Relaxed crystal structures

Y3Ni2C4I (Amm2), relaxed in r2SCAN:
{"group": "Amm2", "cell": {"a": 11.663, "b": 4.479, "c": 6.044}, "sites": [["Y", "2a", 0, 0, 0], ["Y", "4c", 0.2969, 0, -0.0135], ["Ni", "4c", 0.1514, 0, 0.5922], ["C", "8f", 0.166, 0.1578, 0.2872], ["I", "2b", 0.5, 0, 0.6102]]}

Y3Ni2Si2I (P63/mmc), relaxed in r2SCAN:
{"group": "P6_3/mmc", "cell": {"a": 4.066, "c": 23.969}, "sites": [["Y", "2a", 0, 0, 0], ["Y", "4e", 0, 0, 0.1497], ["Ni", "4f", "1/3", "2/3", 0.0803], ["Si", "4f", "2/3", "1/3", 0.0805], ["I", "2c", "1/3", "2/3", 0.25]]}

Sc3Ni2Si2I (P63/mmc), relaxed in r2SCAN:
{"group": "P6_3/mmc", "cell": {"a": 3.957, "c": 22.017}, "sites": [["Sc", "2a", 0, 0, 0], ["Sc", "4e", 0, 0, 0.1475], ["Ni", "4f", "1/3", "2/3", 0.0763], ["Si", "4f", "2/3", "1/3", 0.0792], ["I", "2c", "1/3", "2/3", 0.25]]}

Lu4Ni3Si3I (P-6m2), relaxed in r2SCAN:
{"group": "P-6m2", "cell": {"a": 4.002, "c": 15.269}, "sites": [["Lu", "2g", 0, 0, 0.1175], ["Lu", "2g", 0, 0, 0.3455], ["Si", "1c", "1/3", "2/3", 0], ["Ni", "1e", "2/3", "1/3", 0], ["Ni", "2h", "1/3", "2/3", 0.236], ["Si", "2i", "2/3", "1/3", 0.2431], ["I", "1d", "1/3", "2/3", 0.5]]}

Lu4Ni3Si2PI (P-6m2), relaxed in r2SCAN:
{"group": "P-6m2", "cell": {"a": 3.945, "c": 15.542}, "sites": [["Lu", "2g", 0, 0, 0.1162], ["Lu", "2g", 0, 0, 0.3446], ["P", "1c", "1/3", "2/3", 0], ["Ni", "1e", "2/3", "1/3", 0], ["Ni", "2h", "1/3", "2/3", 0.2437], ["Si", "2i", "2/3", "1/3", 0.2371], ["I", "1d", "1/3", "2/3", 0.5]]}

LuNiSi (P63/mmc), relaxed in r2SCAN:
{"group": "P6_3/mmc", "cell": {"a": 4.039, "c": 6.99}, "sites": [["Lu", "2a", 0, 0, 0], ["Ni", "2c", "1/3", "2/3", 0.25], ["Si", "2d", "1/3", "2/3", 0.75]]}

Er6Ni5Si5I (P-6m2), relaxed in r2SCAN:
{"group": "P-6m2", "cell": {"a": 4.028, "c": 22.742}, "sites": [["Er", "2g", 0, 0, 0.0801], ["Er", "2g", 0, 0, 0.2412], ["Er", "2g", 0, 0, 0.3964], ["Ni", "1c", "1/3", "2/3", 0], ["Si", "1e", "2/3", "1/3", 0], ["Si", "2h", "1/3", "2/3", 0.1627], ["Ni", "2i", "2/3", "1/3", 0.1538], ["Ni", "2h", "1/3", "2/3", 0.3181], ["Si", "2i", "2/3", "1/3", 0.3268], ["I", "1d", "1/3", "2/3", 0.5]]}

Er4Co2NiSi3I (P-6m2), relaxed in r2SCAN:
{"group": "P-6m2", "cell": {"a": 3.975, "c": 15.98}, "sites": [["Er", "2g", 0, 0, 0.1196], ["Er", "2g", 0, 0, 0.3466], ["Si", "1c", "1/3", "2/3", 0], ["Ni", "1e", "2/3", "1/3", 0], ["Co", "2h", "1/3", "2/3", 0.2438], ["Si", "2i", "2/3", "1/3", 0.2412], ["I", "1d", "1/3", "2/3", 0.5]]}

Lu4Ni3Si3I (P-6m2), relaxed in r2SCAN:
{"group": "P-6m2", "cell": {"a": 3.971, "c": 15.664}, "sites": [["Lu", "2g", 0, 0, 0.1168], ["Lu", "2g", 0, 0, 0.3457], ["Si", "1c", "1/3", "2/3", 0], ["Ni", "1e", "2/3", "1/3", 0], ["Ni", "2h", "1/3", "2/3", 0.2502], ["Si", "2i", "2/3", "1/3", 0.2366], ["I", "1f", "2/3", "1/3", 0.5]]}

Lu4Ni3Si3I (Pmm2), relaxed in r2SCAN:
{"group": "Pmm2", "cell": {"a": 3.933, "b": 3.925, "c": 14.107}, "sites": [["Lu", "1a", 0, 0, 0], ["Si", "1d", 0.5, 0.5, 0.0582], ["Ni", "1c", 0.5, 0, 0.1366], ["Lu", "1b", 0, 0.5, 0.2175], ["Si", "1c", 0.5, 0, 0.295], ["Ni", "1a", 0, 0, 0.3711], ["Lu", "1d", 0.5, 0.5, 0.4553], ["Si", "1a", 0, 0, 0.5298], ["Ni", "1b", 0, 0.5, 0.6121], ["Lu", "1c", 0.5, 0, 0.6682], ["I", "1b", 0, 0.5, 0.8031]]}

Lu4Ni3Si3I (P63/mmc), relaxed in r2SCAN:
{"group": "P6_3/mmc", "cell": {"a": 4.001, "c": 30.708}, "sites": [["I", "2a", 0, 0, 0], ["Lu", "4f", "1/3", "2/3", 0.078], ["Lu", "4f", "1/3", "2/3", 0.1915], ["Ni", "4e", 0, 0, 0.1318], ["Si", "4f", "2/3", "1/3", 0.129], ["Si", "2b", 0, 0, 0.25], ["Ni", "2d", "2/3", "1/3", 0.25]]}
